SrNbF6 (Fm-3m)

This crystal was derived from PbNbF6 (Fm-3m; itself a constructed crystal) by replacing Pb by Sr.

How was it computed?
VASP relaxed the cell in r2SCAN, with PBE PAW potentials (F, Sr_sv, Nb_sv), a 520 eV cutoff, Gaussian smearing of 0.1 eV. A copy was also relaxed with PBEsol (Quantum ESPRESSO).

Computing times, on virtual CPUs of a shared Intel Xeon server
Method | k-points | One run
r2SCAN (VASP) | 7×7×7 | not given
PBEsol (Quantum ESPRESSO) | 7×7×7 | 2.4 min on 1 CPU
MS2 (GPAW) | 7×7×7 | not given
MS1 (VASP) | 7×7×7 | not given
PBEsol+DMFT (w2dynamics) | 10×10×10 | not given
One run is the wall time to compute the 8-atom cell from scratch, at fixed geometry with those k-points, plus any analysis of its bands, orbitals and charges, which differs between methods. DMFT's k-points and times are for primitive cells, which can have fewer atoms, and one run covers its bands and all the iterations of its loop.

The density of states is a broadened average over interpolated bands, and can be 20% or more from the value at the Fermi level itself. A review of the runs doubts the density of states, as the average over energy may be far from the value at the Fermi level itself, and can even change the other way.

What does the calculation predict?
Property | Method and value
Formation energy (eV/atom) | r2SCAN gives −3.575, PBEsol gives −3.334
Volume per atom (Å³) | r2SCAN gives 21.20, PBEsol gives 20.89
Bulk modulus (GPa) | r2SCAN gives 54, PBEsol gives 52
Density of states at E_F (states/eV per atom) | r2SCAN gives 1.82, PBEsol gives 1.75

It has no band gap in r2SCAN, and the states at the Fermi level are mainly Nb d. The hybrid HSE06 in the program VASP has no result, as it failed a test of convergence. Dynamical mean-field theory (PBEsol+DMFT in w2dynamics; U = 3.1 eV and J = 0.48 eV on Nb d; a static U of 12 eV on F p) describes the paramagnet at 600 K. Such results depend on U and J, and a gap is typically 0.6 eV off. The paramagnet is an insulator, whose states are 84% Nb d just below the gap and 87% just above. It has a gap of about 1.2 eV and unscreened d moments of up to 0.9 μB.

What is known of its stability?
At 0 K, PBEsol finds no imaginary vibration at the zone centre, though local-orbital LDA in the program SIESTA finds it unstable, with imaginary vibration at the zone centre (down to 26i cm⁻¹).

Where are the atoms?
The crystal is cubic (Fm-3m). Its primitive cell in JSON:
{"lattice_angstrom": [[0.0, 4.3935, 4.3935], [4.3935, 0.0, 4.3935], [4.3935, 4.3935, 0.0]], "species": ["F", "F", "F", "F", "F", "F", "Nb", "Sr"], "fractional": [[0.7254, 0.2746, 0.2746], [0.2746, 0.7254, 0.7254], [0.2746, 0.7254, 0.2746], [0.7254, 0.2746, 0.7254], [0.2746, 0.2746, 0.7254], [0.7254, 0.7254, 0.2746], [0.5, 0.5, 0.5], [0.0, 0.0, 0.0]]}